Relaxed structures: Pm-3m BaSnO3(110) on Pnma CaSnO3(001)

2 cells of BaSnO3(110) on 1 of CaSnO3(001), with [1-10] along [100]; the film is strained by −2.5% and −4.4% in the plane and +2.3% along its normal. The learned potential PET-MAD placed the film on the substrate, for up to three pairs of terminations. DFT then relaxed up to 6 Å on each side of the interface, with the rest of the substrate held and the rest of the film rigid, and the same atoms of each slab alone.

The interface (14 Ba, 14 Ca, 84 O and 28 Sn atoms), relaxed in r2SCAN+rVV10:
140
Lattice="5.6828 0 0 0 7.8854 0 0 0 53.76" pbc="T T F"
O 1.856 0.077 7.168
O 1.857 3.865 7.168
O 5.346 5.914 7.382
Ca 2.968 5.916 7.648
Ca 2.935 1.973 7.918
Sn 0.146 4.022 8.112
Sn 0.145 7.806 8.11
O 5.314 1.972 8.178
O 3.999 4.301 9.096
O 4.001 7.527 9.095
O 1.009 4.285 9.907
O 1.01 7.541 9.906
O 2.567 1.97 10.189
Sn 2.828 3.944 10.782
Ca 5.336 5.914 10.795
Sn 2.829 7.883 10.781
Ca 0.265 1.972 10.877
O 3.052 5.915 11.355
O 4.504 0.44 11.908
O 4.503 3.503 11.909
O 1.7 0.425 12.476
O 1.7 3.517 12.476
O 0.218 5.914 12.993
Ca 3.147 1.971 13.485
Sn 0 0 13.562
Sn 0 3.943 13.562
Ca 2.535 5.914 13.64
O 5.465 1.971 14.132
O 3.982 4.368 14.649
O 3.982 7.46 14.649
O 1.141 4.368 15.231
O 1.141 7.46 15.231
O 2.624 1.971 15.748
Ca 5.377 5.914 16.24
Sn 2.841 0 16.317
Sn 2.841 3.943 16.317
Ca 0.306 1.971 16.395
O 3.059 5.914 16.887
O 4.542 0.425 17.404
O 4.542 3.517 17.404
O 1.7 0.425 17.986
O 1.7 3.517 17.986
O 0.218 5.914 18.503
Ca 3.147 1.971 18.995
Sn 0 0 19.073
Sn 0 3.943 19.073
Ca 2.535 5.914 19.15
O 5.465 1.971 19.642
O 3.982 4.368 20.159
O 3.982 7.46 20.159
O 1.139 4.378 20.735
O 1.139 7.45 20.735
O 2.63 1.972 21.242
Sn 2.839 3.945 21.817
Ca 5.37 5.914 21.751
Sn 2.839 7.883 21.817
Ca 0.302 1.971 21.909
O 3.048 5.914 22.423
O 4.551 0.372 22.89
O 4.552 3.572 22.889
O 1.717 0.445 23.466
O 1.717 3.499 23.466
O 0.239 5.915 24.058
Sn 0.019 0.005 24.539
Sn 0.019 3.939 24.539
Ca 3.087 1.972 24.6
Ca 2.627 5.914 24.725
O 5.452 1.972 24.974
O 4.073 4.262 25.8
O 4.073 7.566 25.8
O 1.284 4.208 26.128
O 1.284 7.621 26.128
O 2.861 1.972 27.058
Sn 2.817 3.956 27.439
Sn 2.818 7.873 27.439
Ba 0.014 1.972 27.526
Ba 5.611 5.914 27.566
O 2.829 5.914 27.78
O 4.255 0.131 28.931
O 4.255 3.813 28.931
O 1.437 0.13 28.996
O 1.437 3.814 28.996
O 5.654 5.914 30.378
Sn 5.668 0.017 30.455
Ba 2.829 1.972 30.508
Sn 5.668 3.926 30.455
Ba 2.819 5.914 30.467
O 5.652 1.972 30.593
O 1.405 0.001 31.951
O 4.246 0.001 31.951
O 1.405 3.943 31.951
O 4.246 3.943 31.951
Sn 2.825 0.001 33.443
O 2.825 1.972 33.443
Ba 5.667 1.972 33.443
Sn 2.825 3.943 33.443
O 2.825 5.915 33.443
Ba 5.667 5.915 33.443
O 1.405 0.001 34.935
O 4.246 0.001 34.935
O 1.405 3.943 34.935
O 4.246 3.943 34.935
Sn 5.667 0.001 36.427
Ba 2.825 1.972 36.427
O 5.667 1.972 36.427
Sn 5.667 3.943 36.427
Ba 2.825 5.915 36.427
O 5.667 5.915 36.427
O 1.405 0.001 37.919
O 4.246 0.001 37.919
O 1.405 3.943 37.919
O 4.246 3.943 37.919
Sn 2.825 0.001 39.41
O 2.825 1.972 39.41
Ba 5.667 1.972 39.41
Sn 2.825 3.943 39.41
O 2.825 5.915 39.41
Ba 5.667 5.915 39.41
O 1.405 0.001 40.902
O 4.246 0.001 40.902
O 1.405 3.943 40.902
O 4.246 3.943 40.902
Ba 2.849 1.97 42.347
Ba 2.849 5.912 42.347
Sn 5.665 0 42.406
O 5.662 1.972 42.394
Sn 5.665 3.943 42.406
O 5.662 5.914 42.394
O 1.507 0 43.756
O 1.507 3.943 43.756
O 4.314 0.001 43.986
O 4.314 3.944 43.986
Sn 2.762 0 45.328
Sn 2.762 3.942 45.328
Ba 0.103 1.971 45.553
O 3.185 1.971 45.575
Ba 0.103 5.914 45.553
O 3.185 5.914 45.575
O 1.281 0 46.595
O 1.281 3.943 46.595

The strained slab of Pm-3m BaSnO3(110) alone (14 Ba, 42 O and 14 Sn atoms), relaxed in r2SCAN+rVV10:
70
Lattice="5.6828 0 0 0 7.8854 0 0 0 33.6" pbc="T T F"
O 1.297 3.947 6.634
O 1.297 7.883 6.635
Ba 0.094 1.973 7.641
O 3.166 1.972 7.673
Ba 0.095 5.915 7.657
O 3.167 5.915 7.694
Sn 2.76 0.003 7.906
Sn 2.76 3.943 7.906
O 4.31 0.008 9.244
O 4.31 3.937 9.244
O 1.501 0.004 9.473
O 1.5 3.941 9.473
Sn 5.663 0.002 10.818
Sn 5.663 3.943 10.818
O 5.662 5.915 10.84
Ba 2.847 1.973 10.87
O 5.663 1.973 10.853
Ba 2.847 5.915 10.867
O 1.406 0.002 12.323
O 4.247 0.002 12.323
O 1.406 3.944 12.323
O 4.247 3.944 12.323
Sn 2.827 0.002 13.815
O 2.827 1.973 13.815
Ba 5.668 1.973 13.815
Sn 2.827 3.944 13.815
O 2.827 5.916 13.815
Ba 5.668 5.916 13.815
O 1.406 0.002 15.307
O 4.247 0.002 15.307
O 1.406 3.944 15.307
O 4.247 3.944 15.307
Sn 5.668 0.002 16.799
Ba 2.827 1.973 16.799
O 5.668 1.973 16.799
Sn 5.668 3.944 16.799
Ba 2.827 5.916 16.799
O 5.668 5.916 16.799
O 1.406 0.002 18.291
O 4.247 0.002 18.291
O 1.406 3.944 18.291
O 4.247 3.944 18.291
Sn 2.827 0.002 19.783
O 2.827 1.973 19.783
Ba 5.668 1.973 19.783
Sn 2.827 3.944 19.783
O 2.827 5.916 19.783
Ba 5.668 5.916 19.783
O 1.406 0.002 21.275
O 4.247 0.002 21.275
O 1.406 3.944 21.275
O 4.247 3.944 21.275
Ba 2.85 1.971 22.72
Ba 2.85 5.913 22.72
Sn 5.667 0.001 22.778
O 5.664 1.973 22.766
Sn 5.667 3.944 22.778
O 5.664 5.915 22.766
O 1.508 0.001 24.128
O 1.508 3.944 24.128
O 4.315 0.002 24.358
O 4.315 3.945 24.358
Sn 2.763 0.001 25.701
Sn 2.763 3.943 25.701
Ba 0.105 1.972 25.925
O 3.186 1.972 25.947
Ba 0.105 5.915 25.925
O 3.186 5.915 25.947
O 1.282 0.001 26.967
O 1.282 3.944 26.967
